Relaxed structures from a DFT study of one Al atom on free-standing monolayer 1H-MoS2 with two neighbouring empty S columns

They can include metastable forms and reference structures, such as a clean host or a free molecule. Learned potentials proposed many of the starting structures, and made any amorphous part.

A slab (AlMo27S50, net moment 1 μB), relaxed in r2SCAN+rVV10:
78
Lattice="14.2758 8.2421 0 -14.2758 8.2421 0 0 0 17" pbc="T T F"
S 2.186 1.27 6.439
S -2.331 3.998 6.442
S 0.737 3.991 6.429
S -5.543 4.125 6.423
S 3.936 4.089 6.41
S 7.144 4.135 6.404
S -3.957 6.849 6.423
S -0.797 6.84 6.427
S 2.361 6.845 6.417
S -10.457 6.9 6.426
S -7.175 6.881 6.417
S 5.55 6.883 6.41
S 8.777 6.904 6.412
S 12.092 6.995 6.414
S -8.774 9.622 6.41
S -5.548 9.624 6.41
S -2.355 9.643 6.418
S 0.79 9.637 6.423
S 3.942 9.649 6.422
S 7.163 9.638 6.417
S 10.451 9.631 6.425
S -3.915 12.409 6.413
S 5.518 12.389 6.425
S -0.717 12.497 6.427
S 2.289 12.483 6.441
Mo -2.207 2.174 7.994
Mo 0.641 2.163 7.981
Mo 3.91 2.267 7.97
Mo -7.153 5.048 7.971
Mo -3.948 5.003 7.979
Mo -0.791 4.981 7.982
Mo 2.354 4.989 7.966
Mo 5.541 5.036 7.955
Mo 8.75 5.063 7.954
Mo -12.084 7.722 7.981
Mo -8.785 7.801 7.965
Mo -5.56 7.784 7.965
Mo -2.374 7.789 7.972
Mo 0.786 7.781 7.971
Mo 3.951 7.792 7.965
Mo 7.16 7.799 7.96
Mo 10.394 7.815 7.971
Mo 13.519 7.839 8.044
Mo -7.152 10.539 7.956
Mo 5.549 10.549 7.971
Mo 8.771 10.54 7.972
Mo -3.95 10.561 7.96
Mo -0.772 10.586 7.972
Mo 2.349 10.58 7.978
Mo 3.912 13.324 7.981
Mo -2.319 13.356 7.971
Mo 0.779 13.507 7.993
S 2.243 1.3 9.546
S -2.333 4.011 9.527
S 0.754 4 9.521
S -5.551 4.123 9.524
S 3.949 4.103 9.509
S 7.146 4.136 9.503
S -0.797 6.849 9.523
S 2.368 6.843 9.516
S -10.44 6.908 9.522
S -7.174 6.887 9.516
S -3.963 6.859 9.521
S 5.554 6.876 9.507
S 8.763 6.894 9.507
S -8.755 9.626 9.509
S -5.552 9.631 9.507
S -2.366 9.648 9.517
S 0.786 9.633 9.524
S 3.948 9.639 9.52
S 7.161 9.627 9.516
S 10.43 9.622 9.525
S -3.931 12.403 9.507
S 5.526 12.384 9.522
S -0.734 12.485 9.523
S 2.299 12.476 9.527
S 12.004 6.946 9.566
Al 0.297 0.205 10.596

A slab (AlMo27S50, net moment 1 μB), relaxed in r2SCAN+rVV10:
78
Lattice="14.2758 8.2421 0 -14.2758 8.2421 0 0 0 17" pbc="T T F"
S 2.145 1.256 6.323
S -2.348 4.001 6.333
S 0.726 3.977 6.339
S -5.557 4.113 6.329
S 3.919 4.058 6.345
S 7.133 4.12 6.339
S -0.806 6.837 6.335
S 2.353 6.825 6.336
S -10.429 6.873 6.329
S -7.175 6.876 6.335
S -3.966 6.851 6.332
S 5.54 6.853 6.339
S 8.766 6.887 6.336
S 12.076 7.001 6.287
S -8.795 9.611 6.344
S -5.56 9.626 6.34
S -2.367 9.645 6.336
S 0.78 9.626 6.338
S 3.937 9.621 6.339
S 7.152 9.612 6.333
S 10.421 9.617 6.322
S -3.917 12.412 6.34
S 5.521 12.362 6.335
S -0.721 12.496 6.339
S 2.292 12.461 6.35
Mo 0.602 2.133 7.881
Mo -2.237 2.16 7.874
Mo -7.158 5.034 7.883
Mo -3.961 4.997 7.88
Mo -0.807 4.97 7.881
Mo 2.337 4.969 7.885
Mo 5.526 5.01 7.889
Mo 8.746 5.055 7.885
Mo -12.081 7.674 7.853
Mo -8.782 7.79 7.887
Mo -5.563 7.779 7.884
Mo -2.381 7.784 7.883
Mo 0.775 7.768 7.886
Mo 3.941 7.769 7.887
Mo 7.152 7.779 7.884
Mo 10.393 7.812 7.878
Mo 13.483 7.912 7.857
Mo -10.41 10.465 7.897
Mo -7.167 10.528 7.89
Mo 5.544 10.527 7.886
Mo 8.758 10.527 7.88
Mo -3.954 10.562 7.885
Mo -0.777 10.584 7.887
Mo 2.345 10.559 7.891
Mo 3.918 13.294 7.889
Mo -2.304 13.37 7.883
Mo 0.791 13.504 7.898
S -2.35 3.996 9.421
S 0.726 3.975 9.422
S -5.554 4.112 9.432
S 3.919 4.064 9.433
S 7.138 4.123 9.436
S -3.965 6.847 9.432
S -0.808 6.833 9.431
S 2.351 6.824 9.436
S -10.441 6.875 9.428
S -7.17 6.872 9.433
S 5.543 6.856 9.433
S 8.772 6.89 9.43
S -8.783 9.609 9.439
S -5.555 9.624 9.433
S -2.368 9.642 9.433
S 0.776 9.621 9.437
S 3.941 9.618 9.436
S 7.157 9.613 9.434
S 10.425 9.616 9.434
S -3.915 12.415 9.429
S 5.527 12.361 9.436
S -0.73 12.489 9.435
S 2.299 12.451 9.437
S 12.092 7.015 9.455
S -12.147 9.462 9.455
Al 1.56 15.457 10.713

A slab (AlMo27S50, net moment 1 μB), relaxed in r2SCAN+rVV10:
78
Lattice="14.2758 8.2421 0 -14.2758 8.2421 0 0 0 17" pbc="T T F"
S -5.57 4.134 6.947
S -2.359 4.159 6.928
S -3.987 6.896 6.941
S -5.57 9.636 6.944
S -2.378 9.618 6.937
S 0.802 9.593 6.945
S 3.958 9.61 6.946
S 7.151 9.622 6.943
S 10.396 9.647 6.933
S -3.93 12.382 6.933
S -0.751 12.383 6.916
S 2.329 12.421 6.924
S -2.173 15.145 6.863
S 2.15 1.25 7.032
S 0.716 3.977 7.033
S 3.922 4.08 6.978
S 7.144 4.141 6.95
S -0.792 6.841 6.977
S 2.369 6.818 6.97
S -10.473 6.915 7.002
S -7.199 6.888 6.955
S 5.572 6.867 6.956
S 8.834 6.919 6.962
S -8.786 9.611 6.967
S 5.505 12.383 6.956
Mo -0.408 15.636 8.324
Mo 3.902 2.253 8.537
Mo -2.399 2.393 8.505
Mo -7.171 5.049 8.501
Mo 2.348 4.99 8.544
Mo 5.547 5.032 8.507
Mo -3.984 5.067 8.494
Mo -8.785 7.795 8.528
Mo -5.583 7.801 8.498
Mo -2.391 7.795 8.505
Mo 0.795 7.771 8.516
Mo 3.969 7.775 8.506
Mo 7.187 7.795 8.499
Mo 10.482 7.841 8.492
Mo -7.158 10.546 8.501
Mo -0.78 10.526 8.488
Mo 2.365 10.542 8.494
Mo 5.544 10.534 8.498
Mo 8.741 10.535 8.493
Mo -3.957 10.551 8.494
Mo -5.502 13.305 8.49
Mo -2.319 13.304 8.467
Mo 3.896 13.304 8.512
Mo 0.757 13.362 8.46
Mo 0.67 2.203 8.64
Mo -0.814 5.011 8.55
Mo -12.063 7.727 8.589
Al -1.103 0.852 10.014
S -5.574 4.13 10.042
S 7.162 4.146 10.046
S 8.842 6.908 10.025
S -5.561 9.639 10.047
S -3.916 12.398 10.038
S -0.74 12.399 10.03
S -2.428 4.144 10.091
S 0.757 4.06 10.131
S 3.955 4.1 10.072
S -10.414 6.867 10.1
S -7.173 6.878 10.059
S -3.994 6.893 10.054
S -0.804 6.878 10.074
S 2.382 6.851 10.071
S 5.581 6.873 10.051
S -11.969 9.556 10.137
S -8.75 9.626 10.066
S -2.374 9.634 10.053
S 0.798 9.616 10.052
S 3.955 9.623 10.052
S 7.153 9.622 10.05
S 10.373 9.64 10.078
S 2.302 12.421 10.051
S 5.512 12.373 10.05
S -2.04 15.177 10.074

A slab (AlMo27S50, net moment 1 μB), relaxed in r2SCAN+rVV10:
78
Lattice="14.2758 8.2421 0 -14.2758 8.2421 0 0 0 17" pbc="T T F"
S 11.908 6.893 6.769
S -2.378 4.144 6.93
S -10.337 6.821 6.889
S 10.348 9.707 6.902
S 2.131 1.267 7.008
S 0.704 3.982 7.004
S 3.908 4.049 7.016
S 7.13 4.142 7.003
S -5.558 4.163 6.953
S 2.346 6.806 7.011
S 5.529 6.838 6.996
S -7.137 6.903 6.957
S -3.962 6.921 6.979
S -0.802 6.88 6.999
S 8.735 6.902 6.954
S -8.801 9.65 6.984
S 0.787 9.625 7.011
S 3.949 9.589 6.986
S 7.131 9.614 6.958
S -5.554 9.673 7
S -2.353 9.677 7.013
S -3.904 12.423 7.007
S 2.387 12.4 6.959
S 5.553 12.355 6.963
S -0.688 12.471 7.025
Al 13.15 8.324 7.929
Mo 10.362 7.894 8.446
Mo 0.478 2.171 8.549
Mo -2.333 2.366 8.467
Mo -0.824 5.013 8.535
Mo -7.144 5.061 8.509
Mo -3.972 5.07 8.516
Mo 8.754 5.086 8.534
Mo -11.942 7.637 8.461
Mo -8.754 7.799 8.489
Mo -5.559 7.821 8.533
Mo 3.946 7.752 8.55
Mo 7.144 7.79 8.523
Mo -10.435 10.451 8.535
Mo 2.384 10.534 8.541
Mo 5.552 10.522 8.522
Mo -7.172 10.552 8.549
Mo 8.729 10.567 8.491
Mo 3.964 13.28 8.512
Mo -2.28 13.378 8.532
Mo 2.319 4.944 8.557
Mo 5.519 5.01 8.56
Mo -2.381 7.821 8.553
Mo 0.782 7.774 8.559
Mo -3.948 10.591 8.558
Mo -0.76 10.589 8.572
Mo 0.91 13.367 8.6
Mo 0.246 15.494 9.758
S -10.367 6.889 10.039
S 8.799 6.943 10.047
S 12.121 7.107 9.96
S 10.388 9.687 10.028
S 0.678 3.963 10.097
S 3.9 4.028 10.095
S -5.559 4.144 10.059
S -2.383 4.095 10.088
S 7.147 4.145 10.096
S 2.354 6.807 10.104
S -7.168 6.896 10.065
S -3.978 6.893 10.09
S -0.81 6.861 10.1
S 5.554 6.858 10.095
S -8.807 9.6 10.069
S 0.805 9.624 10.107
S 3.97 9.602 10.09
S 7.16 9.629 10.067
S -5.562 9.656 10.094
S -2.365 9.667 10.114
S 2.405 12.389 10.122
S 5.559 12.368 10.067
S -3.903 12.461 10.082
S -0.725 12.501 10.141
S -12.49 9.242 10.23

A slab (AlMo27S50, net moment 1 μB), relaxed in r2SCAN+rVV10:
78
Lattice="14.2758 8.2421 0 -14.2758 8.2421 0 0 0 17" pbc="T T F"
S 2.187 1.37 6.817
Al -0.157 0.671 6.858
S -5.547 4.111 6.947
S -2.336 4.106 6.932
S 0.794 4.185 6.936
S -10.474 6.902 6.919
S -7.195 6.877 6.945
S 3.949 4.131 6.972
S 7.15 4.138 6.982
S -3.984 6.871 6.961
S -0.798 6.91 6.968
S 2.398 6.891 6.981
S 5.587 6.881 6.981
S 8.837 6.886 6.998
S -8.789 9.633 6.954
S -5.578 9.619 6.975
S -2.39 9.624 6.989
S 0.797 9.621 6.99
S 3.97 9.635 6.972
S 7.191 9.619 6.96
S 10.502 9.599 6.959
S -3.945 12.361 6.999
S -0.785 12.358 6.996
S 2.278 12.413 6.964
S 5.505 12.381 6.952
S -2.128 15.07 7.008
Mo -12.153 7.785 8.407
Mo -2.152 2.315 8.452
Mo 3.868 2.277 8.488
Mo 0.653 2.419 8.482
Mo -7.165 5.041 8.492
Mo -3.956 5.024 8.495
Mo 5.552 5.039 8.527
Mo -0.788 5.063 8.503
Mo 2.378 5.055 8.53
Mo -8.82 7.797 8.483
Mo -5.595 7.774 8.512
Mo -2.401 7.789 8.529
Mo 0.801 7.794 8.538
Mo 3.989 7.804 8.533
Mo 7.202 7.796 8.522
Mo 10.481 7.794 8.535
Mo -7.18 10.531 8.519
Mo -3.985 10.524 8.545
Mo 5.571 10.548 8.508
Mo 8.812 10.525 8.493
Mo 2.374 10.552 8.533
Mo -5.52 13.285 8.546
Mo 3.873 13.319 8.487
Mo -0.792 10.51 8.558
Mo -2.353 13.239 8.586
Mo 0.696 13.324 8.555
Mo -0.495 15.556 8.662
S 2.131 1.294 10.004
S -5.545 4.111 10.039
S -2.327 4.059 10.039
S -10.526 6.934 9.99
S -7.219 6.87 10.045
S -8.819 9.608 10.043
S 10.529 9.651 10.027
S 5.505 12.401 10.038
S 0.746 4.122 10.099
S 3.943 4.084 10.065
S 7.132 4.121 10.081
S -3.997 6.845 10.065
S -0.806 6.88 10.08
S 2.4 6.882 10.092
S 5.593 6.882 10.076
S 8.822 6.908 10.072
S -5.602 9.597 10.078
S -2.4 9.601 10.104
S 0.814 9.614 10.1
S 3.991 9.646 10.078
S 7.206 9.64 10.054
S -3.976 12.342 10.119
S -0.764 12.355 10.144
S 2.321 12.434 10.086
S -2.238 15.102 10.183

A slab (AlMo27S50, net moment 1 μB), relaxed in r2SCAN+rVV10:
78
Lattice="14.2758 8.2421 0 -14.2758 8.2421 0 0 0 17" pbc="T T F"
Al 1.351 14.858 6.612
S -2.195 15.148 7.117
S 2.219 1.353 7.25
S -2.33 4.021 7.221
S 0.751 4.002 7.243
S -5.553 4.114 7.214
S 3.947 4.101 7.248
S 7.14 4.13 7.236
S -3.974 6.844 7.224
S -0.8 6.844 7.225
S 2.37 6.835 7.227
S -10.476 6.93 7.223
S -7.188 6.885 7.231
S 5.566 6.873 7.227
S 8.8 6.893 7.218
S -5.568 9.619 7.235
S -2.385 9.608 7.228
S 0.777 9.607 7.226
S 3.947 9.632 7.215
S 7.168 9.626 7.21
S 10.47 9.623 7.2
S -3.95 12.375 7.219
S -0.793 12.375 7.207
S 5.505 12.392 7.222
S 2.272 12.484 7.189
S -8.781 9.631 7.25
Mo -0.553 15.806 8.621
Mo -2.178 2.205 8.746
Mo 10.466 7.805 8.732
Mo 0.626 2.2 8.8
Mo 3.903 2.288 8.813
Mo -7.163 5.041 8.768
Mo -3.957 4.995 8.766
Mo -0.792 4.996 8.776
Mo 2.36 5.002 8.792
Mo 5.549 5.042 8.788
Mo 8.754 5.057 8.773
Mo -8.791 7.804 8.792
Mo -5.57 7.775 8.779
Mo -2.388 7.767 8.779
Mo 0.787 7.769 8.776
Mo 3.959 7.789 8.77
Mo 7.183 7.799 8.764
Mo -12.074 7.856 8.843
Mo -7.159 10.537 8.79
Mo -3.965 10.539 8.781
Mo -0.8 10.53 8.787
Mo 5.546 10.546 8.76
Mo 8.782 10.524 8.754
Mo 2.345 10.566 8.762
Mo -2.331 13.311 8.751
Mo 3.886 13.327 8.769
Mo 0.659 13.365 8.795
S -2.334 4.005 10.307
S 0.736 4.025 10.339
S -5.551 4.102 10.311
S 7.152 4.142 10.334
S -3.974 6.831 10.326
S -0.799 6.844 10.331
S -10.435 6.895 10.339
S -7.181 6.872 10.327
S 2.374 6.853 10.332
S 5.574 6.894 10.322
S 8.829 6.914 10.297
S -8.766 9.621 10.349
S -5.56 9.614 10.334
S -2.389 9.606 10.336
S 0.797 9.618 10.325
S 3.943 9.642 10.311
S 7.174 9.631 10.307
S 10.486 9.612 10.287
S -3.934 12.398 10.322
S 2.3 12.44 10.318
S 5.505 12.384 10.307
S -2.077 15.223 10.274
S 2.199 1.38 10.388
S 3.952 4.126 10.35
S -0.804 12.403 10.361

A slab (AlMo27S50, net moment 1 μB), relaxed in r2SCAN+rVV10:
78
Lattice="14.2758 8.2421 0 -14.2758 8.2421 0 0 0 17" pbc="T T F"
S 0.734 4.013 6.331
S -5.553 4.101 6.34
S 3.923 4.059 6.346
S -3.978 6.837 6.341
S -0.813 6.839 6.337
S 2.363 6.83 6.338
S -10.471 6.879 6.341
S -7.192 6.864 6.338
S 5.552 6.853 6.342
S 8.786 6.882 6.344
S -12.116 9.469 6.324
S -8.805 9.604 6.347
S -5.574 9.61 6.342
S -2.379 9.627 6.336
S 0.779 9.612 6.332
S 3.946 9.621 6.335
S 7.165 9.609 6.339
S 10.457 9.608 6.342
S -7.144 12.357 6.342
S -3.932 12.388 6.339
S 2.286 12.448 6.336
S 5.514 12.364 6.338
S -0.741 12.457 6.325
S -2.179 15.198 6.292
S -2.342 3.993 6.353
Mo -2.191 2.17 7.9
Mo 0.602 2.18 7.854
Mo 3.856 2.233 7.898
Mo -7.165 5.026 7.889
Mo -3.963 4.989 7.894
Mo -0.808 4.985 7.891
Mo 2.351 4.98 7.889
Mo 5.53 5.01 7.893
Mo -12.13 7.693 7.882
Mo -8.807 7.778 7.887
Mo -5.58 7.767 7.889
Mo -2.391 7.776 7.888
Mo 0.777 7.765 7.885
Mo 3.951 7.774 7.887
Mo 7.166 7.775 7.888
Mo 10.422 7.8 7.887
Mo -7.177 10.52 7.891
Mo -3.966 10.543 7.887
Mo 5.546 10.527 7.886
Mo 8.773 10.516 7.89
Mo -0.784 10.561 7.884
Mo 2.343 10.553 7.882
Mo -5.529 13.286 7.888
Mo -2.318 13.334 7.883
Mo 3.896 13.297 7.884
Mo 0.747 13.465 7.877
Mo -0.69 15.963 7.863
S -2.347 4.004 9.44
S 0.729 3.999 9.429
S -5.56 4.1 9.44
S 3.926 4.069 9.441
S -3.979 6.842 9.438
S -0.811 6.844 9.438
S 2.362 6.834 9.435
S -10.474 6.88 9.424
S -7.194 6.863 9.438
S 5.553 6.858 9.436
S 8.789 6.882 9.432
S -8.8 9.6 9.436
S -5.571 9.611 9.436
S -2.376 9.63 9.437
S 0.78 9.615 9.435
S 3.943 9.624 9.435
S 7.162 9.609 9.436
S 10.446 9.604 9.439
S -7.14 12.358 9.439
S -3.927 12.39 9.433
S 2.281 12.449 9.423
S 5.51 12.364 9.434
S -0.739 12.46 9.437
S 2.118 1.23 9.456
S -2.16 15.203 9.461
Al -0.117 1.851 10.708

A slab (Mo27S50), relaxed in r2SCAN+rVV10:
77
Lattice="14.2758 8.2421 0 -14.2758 8.2421 0 0 0 17" pbc="T T F"
S 0.7 4.044 6.892
S -5.546 4.129 6.911
S -2.365 4.141 6.874
S 3.929 4.051 6.899
S 7.169 4.139 6.92
S -10.433 6.833 6.889
S 2.386 6.823 6.914
S -7.188 6.892 6.917
S -3.984 6.903 6.904
S -0.802 6.905 6.895
S 5.599 6.852 6.92
S 8.865 6.923 6.941
S -8.824 9.622 6.908
S 0.814 9.616 6.903
S 3.994 9.593 6.911
S 7.201 9.61 6.914
S -5.56 9.659 6.91
S -2.362 9.668 6.899
S 10.486 9.657 6.912
S 5.557 12.345 6.914
S -3.861 12.45 6.925
S 2.373 12.378 6.897
S -0.685 12.46 6.881
S -2.044 15.302 6.964
S 1.937 1.145 7.094
Mo 3.828 2.228 8.415
Mo -2.187 2.415 8.448
Mo 0.343 2.357 8.513
Mo -7.146 5.043 8.462
Mo 2.355 4.962 8.452
Mo 5.551 5.01 8.464
Mo -3.974 5.064 8.459
Mo -0.819 5.077 8.457
Mo -12.08 7.464 8.497
Mo -8.821 7.79 8.456
Mo -5.575 7.818 8.458
Mo -2.384 7.829 8.456
Mo 0.797 7.78 8.454
Mo 3.987 7.756 8.463
Mo 7.214 7.787 8.471
Mo 10.511 7.847 8.486
Mo -7.168 10.543 8.462
Mo 2.398 10.517 8.461
Mo 5.587 10.51 8.469
Mo 8.79 10.544 8.462
Mo -3.936 10.587 8.456
Mo -0.754 10.572 8.45
Mo -5.477 13.318 8.467
Mo 3.951 13.259 8.468
Mo -2.212 13.392 8.462
Mo 0.865 13.353 8.452
Mo -0.352 15.954 8.542
S 3.916 4.027 9.98
S -5.545 4.132 10.012
S -2.354 4.139 10.04
S 2.382 6.817 10.001
S 5.59 6.847 10.011
S -7.189 6.899 10.002
S -3.981 6.904 10.01
S -0.804 6.908 10.014
S 8.856 6.91 10.009
S -8.847 9.623 9.974
S 0.806 9.613 10.008
S 3.987 9.591 10.018
S 7.203 9.612 10.023
S -5.557 9.657 10.005
S -2.359 9.669 10.008
S 10.5 9.674 9.989
S 5.56 12.348 10.018
S -7.109 12.377 10.006
S -3.858 12.44 9.998
S -0.679 12.448 10.015
S 2.364 12.383 10.022
S 1.061 0.676 10.125
S 0.706 4.064 10.059
S -10.429 6.85 10.059
S -2.039 15.244 10.054
